Relaxed surfaces of Bi12AuTa3O28 (P1)

Miller indices refer to the conventional cell with roughly a = 7.6 Å, b = 8.1 Å, c = 11.1 Å, alpha = 86.8°, beta = 88.6°, gamma = 88.2°. A slab's termination, or an adsorbate's site, needn't be the most stable one. Unless it was free, the lattice is the bulk crystal's, which may come from another functional.

A (010) slab (2 Au, 24 Bi, 56 O and 6 Ta atoms), relaxed in r2SCAN with the first 40 atoms held:
88
Lattice="7.5814 0 0 -0.1841 11.0633 0 0 0 30.7407" pbc="T T F"
O 6.101 6.677 11.721
O 5.241 9.473 11.842
O 3.555 4.262 12.928
Ta 5.715 8.015 13.002
O 0.126 1.073 13.078
O 3.814 7.332 13.143
Ta 1.882 8.009 13.119
O 0.013 8.604 13.082
Bi 5.918 2.31 13.182
O 4.129 0.879 13.305
Bi 2.084 2.62 13.443
O 0.34 3.971 13.433
O 1.47 6.475 14.322
O 2.285 9.369 14.401
O 6.136 6.791 14.627
O 5.339 9.232 14.714
Bi 3.816 5.418 14.773
O 5.646 4.204 14.921
Bi 0.016 10.767 14.928
Bi 7.49 5.176 15.09
Bi 3.803 10.814 15.211
O 6.156 1.257 15.259
O 2.512 3.625 15.331
O 1.804 1.137 15.409
O 0.187 3.306 16.633
Bi 5.718 8.183 16.664
Au 5.921 2.495 16.863
O 0.199 6.083 16.948
Ta 2.189 2.405 16.966
O 7.066 9.955 16.974
O 4.005 1.798 17.074
O 3.8 6.639 17.115
O 3.977 9.389 17.208
Bi 2.198 7.885 17.618
O 2.453 3.906 18.136
O 1.441 1.2 18.204
O 5.698 3.804 18.349
Bi 0.22 4.877 18.765
Bi 4.056 5.122 19.019
O 6.123 0.764 19.056
O 2.136 2.177 7.896
Bi 5.948 8.159 8.457
O 7.319 6.672 8.891
O 3.727 10.062 9.337
O 7.304 9.427 9.394
O 4.195 7.326 9.509
Bi 2.329 8.406 9.54
Ta 1.963 2.537 9.577
O 2.353 4.409 9.881
O 5.526 4.531 9.888
O 0.1 2.891 9.961
Au 5.74 2.597 10.118
O 3.852 2.177 10.477
O 5.929 0.71 10.638
O 1.863 0.79 10.622
Bi -0.012 5.467 10.553
Bi 3.859 5.523 10.978
Bi 3.729 11.043 11.118
Bi -0.094 10.538 11.208
O 1.693 7.038 11.358
O 2.342 9.417 11.616
Bi 0.015 10.604 19.009
Bi 4.084 10.633 19.168
O 1.794 6.505 19.312
O 6.369 6.489 19.437
O 2.55 8.893 19.533
O 5.534 9.119 19.654
O 3.93 3.858 20.88
Ta 5.91 7.583 20.903
O 4.055 7.054 20.995
Bi 2.262 2.244 21.133
Ta 2.132 7.654 21.07
O 0.226 8.383 21.176
O 0.353 3.486 21.327
O 0.57 0.504 21.375
O 3.985 0.477 21.464
Bi 6.142 1.922 21.52
O 1.706 6.065 22.047
O 6.321 6.175 22.208
O 2.577 8.955 22.368
O 5.611 9.039 22.452
Bi 3.996 4.615 22.84
Bi -0.018 10.053 22.798
Bi 0.143 4.81 22.979
O 2.619 2.966 23.067
O 5.773 3.486 23.085
O 6.219 0.508 23.208
Bi 4.092 10.367 23.168

A (011) slab (2 Au, 24 Bi, 56 O and 6 Ta atoms), relaxed in r2SCAN with the first 36 atoms held:
88
Lattice="7.5814 0 0 0.0497 13.3746 0 0 0 28.0106" pbc="T T F"
O 0.431 6.159 11.713
O 6.518 3.801 11.767
Au 6.155 12.391 11.803
Bi 0.404 2.062 11.915
Bi 0.433 8.996 11.91
Ta 2.423 12.38 11.94
O 2.637 0.907 11.987
Bi 4.24 2.41 11.973
Ta 6.133 5.638 12
Ta 2.299 5.703 12.097
Bi 4.221 9.202 12.11
O 5.882 0.953 12.219
O 2.703 7.559 12.318
O 4.239 11.956 12.388
O 4.232 5.173 12.519
O 5.757 7.635 12.651
O 1.674 12.148 13.652
O 1.888 5.186 13.977
O 6.554 5.622 14.034
O 7.484 9.561 14.038
O 3.973 2.577 14.174
O 4.395 9.245 14.562
O 6.357 12.304 14.596
O 0.757 2.645 14.753
Bi 6.136 7.952 14.843
Bi 4.234 4.605 14.969
Bi 0.485 11.333 15.287
Bi 4.474 11.449 15.34
Bi 0.326 4.599 15.367
Bi 6.336 1.16 15.54
Bi 2.502 1.564 15.565
O 6.063 3.717 15.81
Bi 2.616 8.28 15.787
O 4.218 6.98 16.124
O 0.544 0.104 16.192
O 0.617 6.433 16.32
O 6.129 1.454 7.479
O 3.759 11.288 7.545
O 6.109 7.485 7.71
O 7.434 4.46 8.231
O 4.429 4.571 8.159
Bi 4.055 13.231 8.192
O 0.5 11.231 8.396
Bi 5.956 3.133 8.576
Bi 4.26 6.937 8.669
Bi 0.088 0.07 8.798
Bi 7.604 6.647 8.843
Bi 6.233 10.075 8.932
Bi 2.369 10.391 8.95
O 5.822 12.577 9.086
Bi 2.539 3.832 9.171
O 4.198 2.354 9.546
O 0.188 8.7 9.632
O 7.426 2.091 9.828
O 2.838 12.379 9.844
O 4.427 8.705 9.926
O 2.818 5.771 10.115
O 5.829 6.18 10.118
O 0.415 12.949 11.094
O 6.4 10.461 11.167
O 2.039 3.724 11.351
O 2.015 10.461 11.386
O 2.876 3.562 16.34
O 2.962 10.261 16.545
O 5.983 10.348 16.458
O 4.603 0.055 16.6
O 0.574 4.034 17.616
O 2.304 1.517 17.803
O 6.557 1.566 17.808
O 2.248 8.21 17.932
O 0.637 10.799 18.126
Au 6.305 3.52 18.288
Ta 6.307 10.204 18.285
Bi 0.765 0.031 18.412
Bi 4.385 6.888 18.427
O 6.789 8.345 18.353
Ta 2.612 3.46 18.495
O 2.861 5.429 18.478
O 6.055 5.505 18.497
Bi 0.575 6.557 18.483
Bi 4.511 0.233 18.728
Ta 2.525 10.197 18.697
O 2.838 12.196 18.694
O 4.506 9.842 18.842
O 6.08 12.085 18.834
O 4.448 3.062 18.903
O 1.714 3.097 19.964
O 2.041 9.679 20.294

A (100) slab (2 Au, 24 Bi, 56 O and 6 Ta atoms), relaxed in r2SCAN with the first 33 atoms held:
88
Lattice="7.9691 0 0 0.4425 11.056 0 0 0 28.7574" pbc="T T F"
Ta 6.569 2.954 11.608
Bi 7.111 8.329 11.711
Ta 2.673 8.404 11.712
Bi 3.108 2.903 11.793
O 7.807 1.55 11.997
O 3.79 6.862 11.967
O 5.027 1.827 12.145
O 1.001 7.255 12.102
O 6.575 6.731 13.224
O 2.701 4.192 13.388
Bi 0.635 0.098 13.515
O 6.676 3.659 13.527
Bi 0.411 5.507 13.451
O 2.858 9.034 13.514
O 2.691 1.445 13.608
Bi 4.671 5.636 13.564
Bi 4.576 0.061 13.653
O 7.103 10.104 13.73
O 5.335 1.594 15.027
O 0.246 1.722 15.039
O 4.102 7.005 15.202
Bi 2.246 2.698 15.343
O 0.661 6.742 15.255
Ta 6.564 3.012 15.443
Au 2.676 8.375 15.447
Bi 6.976 8.708 15.546
O 4.94 10.021 15.557
O 1.129 9.68 15.706
O 0.279 4.176 15.797
O 5.35 4.406 15.843
O 2.526 0.936 16.711
Bi 0.845 5.792 17.11
Bi 4.572 0.183 17.246
O 7.74 2.034 7.103
O 4.896 1.625 7.602
Bi 1.713 2.853 7.641
O 3.962 7.024 7.629
O 3.904 9.746 7.649
O 0.994 6.955 7.708
Au 2.518 8.332 7.783
Bi 7.118 8.34 7.875
Ta 6.221 2.823 7.975
O 5.332 4.466 7.976
O 0.935 9.586 8.061
O 8.095 4.184 8.312
O 1.942 1.33 9.066
Bi 4.533 11.009 9.136
O 6.536 9.897 9.279
O 2.585 4.508 9.373
Bi 4.333 5.835 9.376
Bi 0.83 5.726 9.525
Bi 0.107 0.063 9.608
O 7.14 7.128 9.744
O 6.464 2.292 9.767
O 2.315 7.19 10.007
O 3.783 9.613 10.841
O 7.851 4.475 11.15
O 1.032 9.688 11.275
O 4.928 4.183 11.386
Bi 4.643 5.959 17.219
Bi 0.439 0.187 17.3
O 2.739 4.873 17.259
O 6.985 9.943 17.332
O 6.616 2.523 17.389
O 2.668 7.914 17.412
O 6.921 6.694 17.459
O 0.217 4.354 18.945
O 4.354 9.819 18.9
O 5.101 4.381 19.047
O 1.392 9.958 19.032
Bi 3.059 2.861 19.23
Ta 6.631 2.916 19.31
Ta 2.786 8.395 19.337
Bi 7.079 8.289 19.392
O 7.806 1.486 19.657
O 4.017 7.003 19.701
O 1.162 7.35 19.716
O 5.034 1.838 19.752
O 2.533 1.087 20.429
O 2.787 4.213 20.745
O 6.703 6.573 20.723
O 7.043 9.939 20.803
Bi 4.641 10.844 20.808
Bi 0.493 5.264 20.86
Bi 4.839 5.381 20.944
Bi 1.029 10.968 20.937
O 2.936 9.314 21.041
O 6.766 3.81 21.063

A (101) slab (2 Au, 24 Bi, 56 O and 6 Ta atoms), relaxed in r2SCAN with the first 37 atoms held:
88
Lattice="7.9691 0 0 0.2202 13.3067 0 0 0 27.3652" pbc="T T F"
Bi 2.466 8.037 11.516
Bi 4.793 4.886 11.648
O 2.746 5.81 11.637
Bi 0.631 11.424 11.56
Bi 7.111 1.427 11.736
Bi 0.686 4.873 11.722
Bi 4.891 11.466 11.726
Ta 2.673 1.488 11.78
O 3.935 2.885 11.769
Ta 6.784 8.239 11.776
O 6.795 12.56 12.07
O 1.157 2.782 12.236
O 0.499 8.994 12.73
O 5.57 9.157 12.899
O 6.896 6.702 13.006
O 2.858 0.981 13.62
O 0.881 11.411 13.746
O 4.322 11.658 13.852
O 7.103 1.737 14.407
O 0.281 4.781 14.407
O 2.893 8.629 14.382
O 5.469 4.924 14.686
Bi 1.066 9.575 14.729
Bi 1.078 2.722 14.827
Au 2.896 12.645 14.833
Bi 5.019 2.613 14.92
Ta 7.012 6.156 14.886
Bi 3.55 6.009 15.01
Bi 4.757 9.589 14.984
Bi 7.196 12.862 15.104
O 0.292 7.639 15.341
O 5.336 7.353 15.373
O 3.134 3.777 15.671
O 1.129 0.263 15.79
O 7.44 10.363 15.833
O 4.94 0.629 15.861
O 2.688 10.948 15.927
O 1.261 2.877 7.749
O 5.193 9.304 7.931
O 4.198 2.674 8.03
O 3.039 12.725 8.067
Bi 0.934 0.77 8.24
O 7.987 8.953 8.191
O 6.873 6.077 8.395
O 7.635 11.766 8.352
Bi 0.844 7.03 8.522
Bi 4.837 6.955 8.581
Au 2.746 3.826 8.702
Bi 7.104 3.792 8.692
Ta 6.716 10.245 8.721
Bi 3.276 10.489 8.659
Bi 4.32 0.67 8.916
O 2.919 8.015 9.415
O 5.085 11.398 9.388
O 1.075 4.738 9.521
O 4.312 4.931 9.518
O 7.354 1.531 9.59
O 2.379 1.401 9.775
O 5.529 7.384 10.59
O 6.901 9.86 10.602
O 0.48 7.435 10.654
O 6.729 3.991 10.791
O 2.86 10.562 10.811
O 4.025 0.143 11.234
O 0.983 0.263 11.733
O 5.847 3.099 16.818
O 7.033 5.874 16.842
O 0.736 3.01 16.941
O 3.34 6.079 17.069
O 4.424 9.236 17.17
O 7.204 12.844 17.288
O 1.489 9.333 17.459
Bi 0.871 7.098 17.673
Bi 2.642 3.819 17.841
Bi 0.937 0.561 18.014
Bi 4.972 0.62 17.985
O 2.934 1.51 17.958
Bi 5.342 6.987 18.038
Bi 7.702 10.468 18.015
Ta 7.066 3.867 18.145
Ta 3.192 10.484 18.086
O 4.385 11.979 18.092
O 7.18 8.138 18.434
O 1.552 11.744 18.416
O 0.778 4.891 18.613
O 5.795 5 18.984
O 7.188 2.373 19.171
O 3.356 9.658 19.64
